Relaxed structures from a DFT study of these cases:
- tricarbonyl(trimethylenemethane)ruthenium adsorbed on a full inhibitor layer of butylphosphonic acid (bound by BuPO3H2 + H* → PC4H10O3* + H2; 5.1 per nm²) on Si(100)-(2×1), with one H on each dimer atom
- the reaction Ru(tmm)(CO)3 → Ru(tmm)(CO)2* + CO (Ru(tmm)(CO)3 = tricarbonyl(trimethylenemethane)ruthenium) at a full inhibitor layer of butylphosphonic acid (bound by BuPO3H2 + H* → PC4H10O3* + H2; 5.1 per nm²) on Si(100)-(2×1), with one H on each dimer atom
- the reaction [C4H10O3P]* + Ru(tmm)(CO)3 → [C4H10O3P]Ru(tmm)(CO)2* + CO (Ru(tmm)(CO)3 = tricarbonyl(trimethylenemethane)ruthenium) at a full inhibitor layer of butylphosphonic acid (bound by BuPO3H2 + H* → PC4H10O3* + H2; 5.1 per nm²) on Si(100)-(2×1), with one H on each dimer atom
- the reaction Si-H* + Ru(tmm)(CO)3 → Si-Ru(CO)3(tmm·H)* (Ru(tmm)(CO)3 = tricarbonyl(trimethylenemethane)ruthenium) at a full inhibitor layer of butylphosphonic acid (bound by BuPO3H2 + H* → PC4H10O3* + H2; 5.1 per nm²) on Si(100)-(2×1), with one H on each dimer atom
- tricarbonyl(trimethylenemethane)ruthenium adsorbed on a full inhibitor layer of butylphosphonic acid (bound by BuPO3H2 + H* → PC4H10O3* + H2; 5.1 per nm²), less one molecule per cell, on Si(100)-(2×1), with one H on each dimer atom
- the reaction [C4H10O3P]* + Ru(tmm)(CO)3 → [C4H10O3P]Ru(tmm)(CO)2* + CO (Ru(tmm)(CO)3 = tricarbonyl(trimethylenemethane)ruthenium) at a full inhibitor layer of butylphosphonic acid (bound by BuPO3H2 + H* → PC4H10O3* + H2; 5.1 per nm²), less one molecule per cell, on Si(100)-(2×1), with one H on each dimer atom
- the reaction Ru(tmm)(CO)3 → Ru(tmm)(CO)2* + CO (Ru(tmm)(CO)3 = tricarbonyl(trimethylenemethane)ruthenium) at a full inhibitor layer of butylphosphonic acid (bound by BuPO3H2 + H* → PC4H10O3* + H2; 5.1 per nm²), less one molecule per cell, on Si(100)-(2×1), with one H on each dimer atom
- the reaction Si-H* + Ru(tmm)(CO)3 → Si-Ru(CO)3(tmm·H)* (Ru(tmm)(CO)3 = tricarbonyl(trimethylenemethane)ruthenium) at a full inhibitor layer of butylphosphonic acid (bound by BuPO3H2 + H* → PC4H10O3* + H2; 5.1 per nm²), less one molecule per cell, on Si(100)-(2×1), with one H on each dimer atom

They can include metastable forms and reference structures, such as a clean host or a free molecule. Learned potentials proposed many of the starting structures, and made any amorphous part.

A slab (C27H75O18P5RuSi56), relaxed in r2SCAN+rVV10 with the first 32 atoms held:
182
Lattice="10.8715 0 0 0 10.8715 0 0 0 35" pbc="T T F"
H 0.806 0.806 6.005
H 6.239 0.804 6
H 1.912 1.912 6.005
H 7.35 1.914 6
H 3.524 3.524 6.005
H 8.957 3.522 6
H 4.63 4.63 6.005
H 10.068 4.632 6
H 0.804 6.239 6
H 6.242 6.242 6.005
H 7.348 7.348 6.005
H 1.914 7.35 6
H 3.522 8.957 6
H 8.959 8.959 6.005
H 4.632 10.068 6
H 10.066 10.066 6.005
Si 0 0 6.928
Si 5.436 0 6.928
Si 2.718 2.718 6.928
Si 8.154 2.718 6.928
Si 0 5.436 6.928
Si 5.436 5.436 6.928
Si 2.718 8.154 6.928
Si 8.154 8.154 6.928
Si 4.077 1.359 8.287
Si 9.513 1.359 8.287
Si 1.359 4.077 8.287
Si 6.795 4.077 8.287
Si 4.077 6.795 8.287
Si 9.513 6.795 8.287
Si 1.359 9.513 8.287
Si 6.795 9.513 8.287
Si 8.134 0.015 9.646
Si 5.455 2.701 9.642
Si 10.846 2.741 9.645
Si 8.167 5.419 9.645
Si 2.697 5.458 9.643
Si 0.025 8.125 9.635
Si 5.415 8.18 9.65
Si 2.743 10.85 9.64
Si 1.364 1.358 10.914
Si 4.078 4.084 10.927
Si 6.793 6.8 10.937
Si 9.518 9.494 10.918
Si 6.789 1.358 11.068
Si 9.496 4.075 11.076
Si 1.36 6.797 11.074
Si 4.085 9.528 11.086
Si 2.726 2.71 12.236
Si 0.01 10.856 12.221
Si 5.43 5.445 12.262
Si 8.165 8.148 12.263
Si 5.44 0.024 12.493
Si 8.137 2.705 12.472
Si 10.864 5.434 12.457
Si 2.716 8.169 12.468
Si 9.578 1.264 13.683
Si 1.403 3.998 13.685
Si 6.699 4.114 13.734
Si 4.121 6.756 13.74
Si 9.468 6.844 13.75
Si 6.89 9.484 13.733
Si 1.302 9.588 13.729
Si 4.02 1.456 13.754
Si 2.207 0.539 14.928
Si 0.462 2.216 14.895
Si 3.18 4.939 14.895
Si 7.62 5.927 14.889
Si 5.973 7.671 14.878
Si 8.734 10.33 14.945
Si 4.89 3.264 14.985
Si 10.417 8.627 14.96
H 10.835 2.586 16.239
H 5.171 3.041 16.424
O 2.713 5.386 16.439
H 10.794 8.296 16.365
O 2.718 0.142 16.47
O 6.024 0.612 16.494
O 7.896 2.331 16.495
O 7.825 5.587 16.507
O 5.804 8.103 16.493
O 8.451 10.743 16.556
O 0.317 5.221 16.908
P 7.362 0.935 17.025
H 8.474 2.86 17.1
H 10.432 4.705 17.343
O 3.427 8.051 17.257
P 1.717 4.852 17.515
P 4.862 7.678 17.676
O 1.872 3.399 17.806
H 2.873 8.749 17.815
P 2.306 0.21 17.982
H 1.181 2.023 17.986
P 8.182 5.276 17.991
O 4.999 6.221 17.991
O 0.988 1.035 18.107
O 9.186 4.157 18.063
H 8.242 7.628 18.111
H 9.84 6.931 18.242
H 3.691 2.083 18.262
H 6.058 5.454 18.448
O 2.112 9.7 18.528
C 8.814 6.839 18.615
H 4.536 0.613 18.701
O 6.893 4.877 18.74
H 5.309 9.743 18.698
C 7.492 0.993 18.812
C 3.587 1.141 18.805
H 1.703 6.867 18.763
H 9.397 2.011 18.933
C 2.017 5.84 18.972
C 5.415 8.708 19.028
H 9.508 0.279 19.121
H 6.859 1.839 19.109
H 3.103 5.857 19.089
H 6.489 8.522 19.14
H 7.017 0.09 19.206
C 8.9 1.149 19.381
H 0.268 5.302 20.138
C 8.764 7.032 20.129
H 10.381 8.455 20.114
H 8.791 9.176 20.053
C 1.359 5.304 20.24
H 3.627 8.692 20.231
C 3.201 1.402 20.259
H 2.171 1.771 20.29
H 4.096 3.347 20.347
C 4.688 8.45 20.345
H 1.653 4.26 20.392
H 7.727 6.968 20.478
C 9.369 8.375 20.53
H 9.295 6.219 20.635
H 4.745 7.382 20.585
H 3.203 0.463 20.825
C 8.867 1.337 20.893
C 4.084 2.43 20.949
H 5.121 2.077 20.993
H 8.225 2.196 21.127
H 10.712 2.456 21.056
H 0.045 0.715 21.222
H 1.558 7.194 21.248
H 5.29 10.321 21.232
H 8.389 0.47 21.364
C 10.258 1.552 21.472
C 1.77 6.137 21.451
C 5.279 9.257 21.496
H 6.667 4.452 21.619
H 2.858 6.066 21.571
H 6.328 8.97 21.635
C 9.406 8.591 22.036
C 3.564 2.727 22.347
H 2.504 2.988 22.309
H 9.844 9.558 22.287
H 5.661 5.785 22.387
C 6.517 5.122 22.458
H 10.002 7.819 22.528
H 8.404 8.554 22.47
H 10.236 1.652 22.56
H 8.876 3.869 22.594
H 10.865 5.791 22.622
C 1.076 5.711 22.733
H 3.472 9.395 22.685
H 4.1 3.554 22.81
C 4.507 9.058 22.793
H 3.661 1.854 22.999
H 1.303 4.673 22.985
H 4.474 8.001 23.072
C 7.65 5.551 23.218
C 8.665 4.559 23.402
O 6.447 1.271 23.551
H 1.375 6.332 23.58
H 4.957 9.613 23.617
C 6.544 2.351 23.919
H 9.488 4.772 24.072
H 6.511 7.016 24.342
C 7.347 6.328 24.379
Ru 6.749 4.167 24.481
C 4.964 4.459 25.109
H 8.152 6.592 25.054
O 3.896 4.672 25.461
C 7.526 3.787 26.188
O 8.02 3.578 27.198

A slab (C27H75O18P5RuSi56), relaxed in r2SCAN+rVV10 with the first 32 atoms held:
182
Lattice="10.8715 0 0 0 10.8715 0 0 0 35" pbc="T T F"
H 0.806 0.806 6.005
H 6.239 0.804 6
H 1.912 1.912 6.005
H 7.35 1.914 6
H 3.524 3.524 6.005
H 8.957 3.522 6
H 4.63 4.63 6.005
H 10.068 4.632 6
H 0.804 6.239 6
H 6.242 6.242 6.005
H 7.348 7.348 6.005
H 1.914 7.35 6
H 3.522 8.957 6
H 8.959 8.959 6.005
H 4.632 10.068 6
H 10.066 10.066 6.005
Si 0 0 6.928
Si 5.436 0 6.928
Si 2.718 2.718 6.928
Si 8.154 2.718 6.928
Si 0 5.436 6.928
Si 5.436 5.436 6.928
Si 2.718 8.154 6.928
Si 8.154 8.154 6.928
Si 4.077 1.359 8.287
Si 9.513 1.359 8.287
Si 1.359 4.077 8.287
Si 6.795 4.077 8.287
Si 4.077 6.795 8.287
Si 9.513 6.795 8.287
Si 1.359 9.513 8.287
Si 6.795 9.513 8.287
Si 8.132 0.017 9.648
Si 5.454 2.702 9.644
Si 10.847 2.74 9.644
Si 8.168 5.418 9.641
Si 2.699 5.455 9.646
Si 0.024 8.125 9.636
Si 5.415 8.181 9.649
Si 2.747 10.849 9.635
Si 1.369 1.356 10.907
Si 4.078 4.08 10.937
Si 6.794 6.798 10.929
Si 9.515 9.493 10.917
Si 6.785 1.36 11.075
Si 9.492 4.073 11.072
Si 1.36 6.795 11.074
Si 4.09 9.535 11.084
Si 2.726 2.697 12.245
Si 0.017 10.854 12.209
Si 5.44 5.447 12.261
Si 8.157 8.145 12.26
Si 5.436 0.03 12.507
Si 8.132 2.712 12.476
Si 10.859 5.428 12.453
Si 2.723 8.173 12.455
Si 9.586 1.268 13.662
Si 1.398 3.991 13.679
Si 4.138 6.772 13.724
Si 9.46 6.839 13.74
Si 6.889 9.483 13.736
Si 1.31 9.587 13.717
Si 4.017 1.457 13.785
Si 6.696 4.123 13.752
Si 2.187 0.534 14.94
Si 0.459 2.208 14.899
Si 3.17 4.968 14.861
Si 7.618 5.94 14.907
Si 5.966 7.689 14.91
Si 10.428 8.615 14.938
Si 8.757 10.322 14.905
Si 4.876 3.285 15.003
O 6.098 0.642 16.333
H 10.852 2.509 16.267
O 2.612 5.505 16.348
H 10.795 8.291 16.349
H 5.166 3.077 16.442
O 2.6 0.111 16.5
O 7.957 2.352 16.478
O 7.894 5.592 16.514
O 5.74 8.157 16.518
O 8.503 10.752 16.517
P 7.405 0.947 16.949
O 0.269 5.085 16.866
H 8.492 2.878 17.126
O 3.371 8.028 17.326
H 10.407 4.599 17.364
P 1.712 4.841 17.431
O 2.052 3.404 17.654
P 4.808 7.597 17.659
O 4.943 6.107 17.769
H 2.856 8.749 17.907
P 8.178 5.277 18.011
P 2.39 0.209 18.05
H 4.7 0.4 18.13
H 1.412 2.11 18.102
O 9.144 4.127 18.129
H 8.273 7.625 18.172
H 3.955 1.958 18.253
H 6.003 5.438 18.327
H 9.864 6.909 18.279
O 1.188 1.148 18.357
C 3.903 0.94 18.649
O 2.144 9.715 18.62
C 7.489 0.946 18.739
O 6.852 4.93 18.719
H 1.537 6.812 18.742
C 8.84 6.819 18.655
H 9.439 1.879 18.876
C 1.891 5.794 18.928
H 9.474 0.139 19.013
H 5.234 9.488 19.037
H 6.982 0.042 19.094
H 6.886 1.802 19.068
H 2.961 5.852 19.132
H 6.444 8.227 19.241
C 5.368 8.41 19.156
C 8.907 1.027 19.306
H 4.066 3.686 19.488
H 0.093 5.03 19.872
C 1.16 5.14 20.098
C 4.047 0.904 20.176
H 1.541 4.125 20.235
C 8.791 6.966 20.174
H 10.298 8.507 20.21
H 8.657 9.108 20.206
H 3.578 8.181 20.334
H 5.111 0.843 20.428
H 4.681 6.814 20.438
C 4.637 7.91 20.403
C 4.194 3.412 20.538
H 7.765 6.82 20.524
H 2.396 2.209 20.634
H 9.379 6.175 20.647
C 9.302 8.328 20.631
H 3.586 10.862 20.566
H 5.265 3.308 20.725
C 8.907 1.167 20.823
C 3.458 2.123 20.884
H 10.806 2.187 21.01
H 0.06 0.434 21.07
H 8.32 2.054 21.096
H 3.835 4.248 21.143
H 8.386 0.314 21.273
H 0.965 6.943 21.259
C 10.318 1.283 21.383
C 1.34 5.921 21.393
H 7.36 4.175 21.52
H 2.41 6.021 21.605
H 5.288 9.569 21.611
C 5.229 8.48 21.687
H 6.262 8.128 21.791
H 3.505 1.952 21.965
H 6.274 5.561 22.028
C 9.342 8.458 22.148
C 6.986 4.798 22.323
H 10.438 5.175 22.383
H 10.322 1.32 22.475
H 9.722 9.434 22.455
C 0.64 5.249 22.563
H 9.987 7.693 22.588
H 8.347 8.335 22.583
H 1.02 4.235 22.713
H 3.395 8.471 22.839
C 4.418 8.095 22.915
O 6.108 0.891 22.964
H 4.355 7.008 23.026
H 8.989 3.238 23.131
C 6.197 1.941 23.413
C 7.806 5.024 23.472
H 0.786 5.797 23.496
H 4.856 8.503 23.829
C 8.582 3.896 23.889
C 4.521 4.148 24.125
O 3.419 4.457 24.084
Ru 6.375 3.685 24.172
H 6.482 6.542 24.277
C 7.18 5.752 24.53
H 9.146 3.964 24.811
H 7.702 5.858 25.472
C 6.424 3.107 25.996
O 6.485 2.784 27.091

A slab (C20H69O15P5Si56), relaxed in r2SCAN+rVV10 with the first 32 atoms held:
165
Lattice="10.8715 0 0 0 10.8715 0 0 0 32.5" pbc="T T F"
H 0.806 0.806 6.005
H 6.239 0.804 6
H 1.912 1.912 6.005
H 7.35 1.914 6
H 3.524 3.524 6.005
H 8.957 3.522 6
H 4.63 4.63 6.005
H 10.068 4.632 6
H 0.804 6.239 6
H 6.242 6.242 6.005
H 7.348 7.348 6.005
H 1.914 7.35 6
H 3.522 8.957 6
H 8.959 8.959 6.005
H 4.632 10.068 6
H 10.066 10.066 6.005
Si 0 0 6.928
Si 5.436 0 6.928
Si 2.718 2.718 6.928
Si 8.154 2.718 6.928
Si 0 5.436 6.928
Si 5.436 5.436 6.928
Si 2.718 8.154 6.928
Si 8.154 8.154 6.928
Si 4.077 1.359 8.287
Si 9.513 1.359 8.287
Si 1.359 4.077 8.287
Si 6.795 4.077 8.287
Si 4.077 6.795 8.287
Si 9.513 6.795 8.287
Si 1.359 9.513 8.287
Si 6.795 9.513 8.287
Si 8.132 0.018 9.649
Si 5.454 2.702 9.645
Si 10.847 2.74 9.645
Si 8.168 5.418 9.641
Si 2.699 5.455 9.646
Si 0.024 8.125 9.636
Si 5.415 8.181 9.649
Si 2.747 10.849 9.636
Si 1.37 1.356 10.908
Si 4.078 4.08 10.939
Si 6.794 6.798 10.93
Si 9.515 9.493 10.917
Si 6.785 1.361 11.076
Si 9.491 4.073 11.073
Si 1.36 6.795 11.074
Si 4.09 9.537 11.085
Si 2.726 2.698 12.247
Si 0.018 10.854 12.21
Si 5.441 5.447 12.264
Si 8.157 8.146 12.26
Si 5.436 0.031 12.509
Si 8.131 2.713 12.479
Si 10.858 5.427 12.452
Si 2.723 8.174 12.455
Si 9.587 1.267 13.664
Si 1.397 3.991 13.68
Si 4.137 6.773 13.724
Si 9.459 6.838 13.738
Si 6.888 9.482 13.737
Si 1.312 9.588 13.719
Si 4.017 1.459 13.788
Si 6.694 4.123 13.759
Si 2.19 0.534 14.945
Si 0.459 2.206 14.9
Si 3.164 4.975 14.865
Si 7.618 5.943 14.911
Si 5.962 7.691 14.914
Si 10.432 8.61 14.938
Si 8.76 10.317 14.904
Si 4.872 3.289 15.009
O 6.098 0.632 16.328
H 10.849 2.505 16.268
O 2.591 5.525 16.343
H 10.795 8.285 16.35
H 5.164 3.075 16.447
O 2.611 0.121 16.506
O 7.958 2.341 16.468
O 7.909 5.611 16.518
O 5.727 8.161 16.52
O 8.504 10.743 16.515
P 7.405 0.938 16.944
O 0.256 5.08 16.869
H 8.487 2.873 17.12
O 3.358 8.03 17.34
H 10.396 4.586 17.363
P 1.703 4.843 17.424
O 2.06 3.408 17.63
P 4.797 7.599 17.661
O 4.93 6.108 17.765
H 2.854 8.762 17.92
P 8.165 5.256 18.011
P 2.403 0.226 18.057
H 4.713 0.44 18.119
H 1.421 2.123 18.096
O 9.13 4.103 18.117
H 8.252 7.596 18.227
H 3.951 1.99 18.279
H 5.987 5.423 18.307
H 9.845 6.885 18.319
O 1.199 1.163 18.362
O 2.162 9.734 18.634
C 7.489 0.939 18.734
C 3.916 0.964 18.655
O 6.83 4.897 18.689
C 8.821 6.783 18.695
H 1.496 6.788 18.778
H 9.46 1.827 18.856
C 1.871 5.772 18.939
H 9.455 0.09 19.021
H 5.219 9.487 19.043
H 6.967 0.044 19.088
H 6.903 1.807 19.061
H 2.941 5.846 19.142
H 6.434 8.229 19.245
C 5.358 8.41 19.16
C 8.909 0.996 19.3
H 4.171 3.688 19.582
H 0.097 4.917 19.857
C 1.156 5.07 20.093
C 4.073 0.9 20.181
H 1.58 4.069 20.212
C 8.778 6.906 20.216
H 10.258 8.471 20.244
H 3.567 8.156 20.334
H 8.609 9.047 20.265
H 5.139 0.835 20.423
H 4.689 6.803 20.434
C 4.629 7.897 20.404
H 2.431 2.207 20.65
C 4.24 3.398 20.633
H 7.757 6.736 20.573
H 3.614 10.851 20.554
H 9.391 6.124 20.673
C 9.27 8.275 20.678
C 8.913 1.163 20.814
C 3.488 2.103 20.918
H 5.302 3.295 20.875
H 10.849 2.11 20.959
H 0.037 0.36 21.099
H 8.357 2.071 21.074
H 3.843 4.224 21.228
H 8.37 0.328 21.278
H 0.83 6.818 21.307
C 10.327 1.244 21.372
C 1.292 5.83 21.406
H 2.354 6.018 21.6
C 5.21 8.462 21.695
H 5.208 9.555 21.65
H 6.261 8.161 21.773
H 3.512 1.896 21.993
C 9.332 8.402 22.193
H 10.495 4.864 22.409
H 10.327 1.336 22.461
H 9.7 9.383 22.496
C 0.684 5.07 22.576
H 9.996 7.647 22.621
H 8.346 8.261 22.643
H 1.183 4.106 22.71
C 4.442 7.99 22.921
H 3.397 8.304 22.869
H 4.456 6.899 22.995
H 0.773 5.626 23.511
H 4.868 8.392 23.842

A slab (C20H69O15P5Si56), relaxed in r2SCAN+rVV10 with the first 32 atoms held:
165
Lattice="10.8715 0 0 0 10.8715 0 0 0 32.5" pbc="T T F"
H 0.806 0.806 6.005
H 6.239 0.804 6
H 1.912 1.912 6.005
H 7.35 1.914 6
H 3.524 3.524 6.005
H 8.957 3.522 6
H 4.63 4.63 6.005
H 10.068 4.632 6
H 0.804 6.239 6
H 6.242 6.242 6.005
H 7.348 7.348 6.005
H 1.914 7.35 6
H 3.522 8.957 6
H 8.959 8.959 6.005
H 4.632 10.068 6
H 10.066 10.066 6.005
Si 0 0 6.928
Si 5.436 0 6.928
Si 2.718 2.718 6.928
Si 8.154 2.718 6.928
Si 0 5.436 6.928
Si 5.436 5.436 6.928
Si 2.718 8.154 6.928
Si 8.154 8.154 6.928
Si 4.077 1.359 8.287
Si 9.513 1.359 8.287
Si 1.359 4.077 8.287
Si 6.795 4.077 8.287
Si 4.077 6.795 8.287
Si 9.513 6.795 8.287
Si 1.359 9.513 8.287
Si 6.795 9.513 8.287
Si 8.132 0.018 9.649
Si 5.453 2.702 9.645
Si 10.847 2.74 9.645
Si 8.168 5.417 9.64
Si 2.699 5.456 9.647
Si 0.024 8.125 9.636
Si 5.414 8.182 9.649
Si 2.746 10.85 9.636
Si 1.368 1.355 10.91
Si 4.077 4.08 10.938
Si 6.794 6.798 10.928
Si 9.516 9.494 10.918
Si 6.784 1.361 11.076
Si 9.491 4.072 11.073
Si 1.358 6.796 11.075
Si 4.089 9.536 11.084
Si 2.724 2.698 12.246
Si 0.018 10.852 12.215
Si 5.441 5.446 12.261
Si 8.156 8.146 12.257
Si 5.435 0.03 12.507
Si 8.131 2.712 12.478
Si 10.858 5.427 12.453
Si 2.72 8.176 12.457
Si 9.584 1.266 13.666
Si 1.395 3.991 13.682
Si 4.136 6.772 13.719
Si 9.457 6.84 13.736
Si 6.886 9.481 13.735
Si 1.313 9.588 13.728
Si 4.015 1.458 13.786
Si 6.696 4.123 13.756
Si 0.455 2.208 14.903
Si 3.17 4.971 14.861
Si 7.617 5.944 14.908
Si 5.958 7.69 14.91
Si 10.426 8.611 14.94
Si 8.754 10.317 14.906
Si 2.191 0.539 14.954
Si 4.875 3.286 15.004
O 6.079 0.621 16.345
H 10.826 2.515 16.262
O 2.616 5.516 16.349
H 5.165 3.071 16.441
H 10.786 8.283 16.352
O 2.628 0.133 16.515
O 7.942 2.33 16.473
O 7.911 5.615 16.514
O 5.716 8.164 16.513
O 8.488 10.733 16.52
O 0.277 5.105 16.889
P 7.39 0.928 16.952
H 8.483 2.859 17.117
H 10.414 4.596 17.363
P 1.725 4.818 17.417
O 3.354 8.017 17.359
O 2.05 3.368 17.565
P 4.801 7.6 17.665
O 4.948 6.112 17.776
H 2.857 8.761 17.929
P 8.175 5.248 18.003
P 2.396 0.232 18.063
H 4.7 0.521 18.137
H 1.388 2.106 18.067
O 9.141 4.094 18.098
H 8.269 7.587 18.235
O 1.169 1.149 18.344
H 6.001 5.422 18.307
H 9.86 6.871 18.299
H 3.887 2.044 18.373
O 2.169 9.738 18.639
C 7.473 0.931 18.743
C 3.886 0.997 18.692
O 6.842 4.887 18.685
C 8.842 6.769 18.689
H 1.604 6.718 18.84
H 9.432 1.837 18.9
H 9.445 0.096 19.022
C 1.933 5.682 18.965
H 5.228 9.503 19.021
H 6.948 0.038 19.097
H 6.886 1.8 19.065
C 5.375 8.428 19.149
H 3.006 5.702 19.169
H 6.454 8.256 19.219
C 8.887 0.988 19.319
H 0.112 4.899 19.845
C 1.178 4.973 20.089
C 4.047 0.868 20.209
H 1.538 3.944 20.167
C 8.821 6.88 20.211
H 10.354 8.391 20.249
H 8.726 9.024 20.264
H 4.724 6.831 20.445
C 4.672 7.926 20.411
H 3.61 8.19 20.364
H 5.108 0.966 20.463
H 3.745 10.735 20.524
H 7.799 6.736 20.578
H 2.201 1.83 20.744
H 3.593 2.9 20.725
H 9.415 6.075 20.653
C 9.358 8.229 20.678
C 8.877 1.117 20.838
C 3.259 1.895 21.011
H 10.79 2.096 21.018
H 0.013 0.343 21.109
H 8.305 2.01 21.118
H 8.346 0.263 21.277
C 10.286 1.208 21.405
C 1.355 5.67 21.432
H 0.993 6.702 21.357
H 5.31 9.584 21.631
H 2.426 5.744 21.655
H 6.334 8.169 21.746
C 5.289 8.491 21.686
C 9.417 8.348 22.194
H 10.44 4.868 22.372
H 10.283 1.27 22.496
C 3.426 1.692 22.51
H 9.818 9.315 22.502
C 0.643 4.941 22.562
H 10.053 7.57 22.623
H 8.425 8.241 22.639
H 1.021 3.921 22.664
H 3.049 0.712 22.813
H 4.479 1.746 22.799
C 4.537 8.05 22.933
H 3.497 8.385 22.897
H 4.529 6.961 23.022
H 2.887 2.447 23.085
H 0.779 5.447 23.519
H 4.988 8.456 23.84

A slab (C27H75O18P5RuSi56), relaxed in r2SCAN+rVV10 with the first 32 atoms held:
182
Lattice="10.8715 0 0 0 10.8715 0 0 0 35" pbc="T T F"
H 0.806 0.806 6.005
H 6.239 0.804 6
H 1.912 1.912 6.005
H 7.35 1.914 6
H 3.524 3.524 6.005
H 8.957 3.522 6
H 4.63 4.63 6.005
H 10.068 4.632 6
H 0.804 6.239 6
H 6.242 6.242 6.005
H 7.348 7.348 6.005
H 1.914 7.35 6
H 3.522 8.957 6
H 8.959 8.959 6.005
H 4.632 10.068 6
H 10.066 10.066 6.005
Si 0 0 6.928
Si 5.436 0 6.928
Si 2.718 2.718 6.928
Si 8.154 2.718 6.928
Si 0 5.436 6.928
Si 5.436 5.436 6.928
Si 2.718 8.154 6.928
Si 8.154 8.154 6.928
Si 4.077 1.359 8.287
Si 9.513 1.359 8.287
Si 1.359 4.077 8.287
Si 6.795 4.077 8.287
Si 4.077 6.795 8.287
Si 9.513 6.795 8.287
Si 1.359 9.513 8.287
Si 6.795 9.513 8.287
Si 5.453 2.704 9.643
Si 10.841 2.751 9.636
Si 8.165 5.422 9.649
Si 2.693 5.461 9.646
Si 0.023 8.124 9.639
Si 5.425 8.173 9.648
Si 2.75 10.845 9.636
Si 8.133 0.009 9.651
Si 1.364 1.366 10.883
Si 4.085 4.097 10.929
Si 9.501 9.47 10.93
Si 6.796 6.8 10.955
Si 6.787 1.359 11.067
Si 9.498 4.084 11.077
Si 1.352 6.795 11.084
Si 4.098 9.517 11.076
Si 2.72 2.718 12.209
Si 0.002 10.869 12.172
Si 5.429 5.456 12.286
Si 8.165 8.118 12.317
Si 5.45 0.007 12.487
Si 8.13 2.721 12.463
Si 10.849 5.441 12.482
Si 2.737 8.157 12.456
Si 9.58 1.277 13.638
Si 1.305 9.598 13.647
Si 4.017 1.453 13.705
Si 1.411 4.003 13.672
Si 6.707 4.126 13.753
Si 4.127 6.762 13.782
Si 9.45 6.808 13.844
Si 6.897 9.487 13.767
Si 2.179 0.555 14.838
Si 0.447 2.228 14.864
Si 3.186 4.916 14.907
Si 5.979 7.685 14.935
Si 10.459 8.646 14.913
Si 8.777 10.345 14.916
Si 4.894 3.233 14.957
Si 7.577 5.893 15.037
H 10.812 2.57 16.209
H 0.059 8.406 16.305
O 2.688 0.146 16.383
H 5.181 2.937 16.377
O 6.193 0.624 16.497
O 2.711 5.307 16.46
O 8.609 10.742 16.536
O 5.799 8.139 16.558
O 7.56 5.447 16.653
O 8.064 2.282 16.925
O 0.335 5.186 17.036
P 7.5 0.831 17.159
O 3.377 7.989 17.228
P 1.74 4.732 17.541
H 9.855 7.081 17.476
H 8.48 2.845 17.617
H 10.409 4.785 17.55
H 8.29 7.871 17.593
O 1.87 3.253 17.702
P 4.782 7.694 17.667
H 2.682 8.852 17.824
P 2.281 0.179 17.881
O 4.952 6.176 17.916
H 1.147 1.961 17.967
O 0.958 0.958 18.091
P 8.184 5.563 18.115
C 8.965 7.172 18.102
H 4.527 0.543 18.276
O 9.164 4.424 18.288
H 3.584 2.007 18.358
O 2.082 9.63 18.37
H 5.793 5.916 18.452
C 3.619 0.978 18.708
H 0.409 8.203 18.829
H 7.596 10.128 18.845
C 7.488 0.346 18.888
H 2.139 6.653 18.866
H 5.285 9.613 18.947
H 10.202 9.561 18.899
C 5.928 3.166 18.952
O 4.912 3.657 18.982
C 2.147 5.578 19.056
O 7.055 5.564 19.15
H 6.47 0.545 19.234
C 5.289 8.542 19.152
H 3.179 5.299 19.272
H 6.329 8.249 19.339
C 10.498 8.655 19.439
C 9.342 7.678 19.492
H 9.501 0.774 19.591
C 8.462 0.924 19.904
H 8.3 2 19.98
H 8.467 8.12 19.976
H 0.267 5.701 20.101
H 9.623 6.833 20.124
C 3.556 0.901 20.235
H 1.021 4.136 20.21
C 1.232 5.205 20.22
H 3.396 8.543 20.187
H 1.565 1.71 20.441
C 4.423 8.207 20.366
H 4.38 7.123 20.494
H 3.314 10.752 20.549
H 4.555 1.11 20.636
H 2.844 2.891 20.574
H 0.965 9.771 20.726
C 0.197 8.999 20.807
C 2.562 1.873 20.861
H 8.328 10.035 21.118
O 9.917 3.447 21.22
C 8.972 4.104 21.223
C 8.208 0.244 21.25
H 0.652 8.119 21.268
H 5.128 3.236 21.385
H 5.219 9.891 21.443
H 7.152 0.382 21.516
H 2.274 6.604 21.47
H 10.301 9.355 21.493
Ru 7.393 5.069 21.576
C 1.863 5.593 21.554
C 4.962 8.846 21.643
H 2.718 4.931 21.731
H 5.899 8.353 21.92
C 6.013 3.293 22.003
H 4.594 5.572 21.995
H 10.139 0.731 22.117
C 8.148 6.698 22.09
H 6.522 2.359 22.205
C 9.085 0.712 22.401
C 2.502 1.747 22.376
H 3.043 9.314 22.534
C 5.47 5.574 22.629
H 0.054 6.175 22.602
O 8.544 7.633 22.643
H 2.168 0.749 22.671
H 8.823 1.721 22.719
H 3.482 1.918 22.829
H 1.803 2.468 22.803
C 0.925 5.531 22.751
C 3.964 8.782 22.79
H 0.559 4.519 22.923
C 6.069 4.329 22.976
H 3.688 7.753 23.024
H 8.978 0.047 23.261
H 5.555 6.399 23.325
C 7.343 4.463 23.629
H 1.433 5.865 23.658
H 4.369 9.235 23.697
H 7.914 3.565 23.838
H 7.484 5.273 24.335
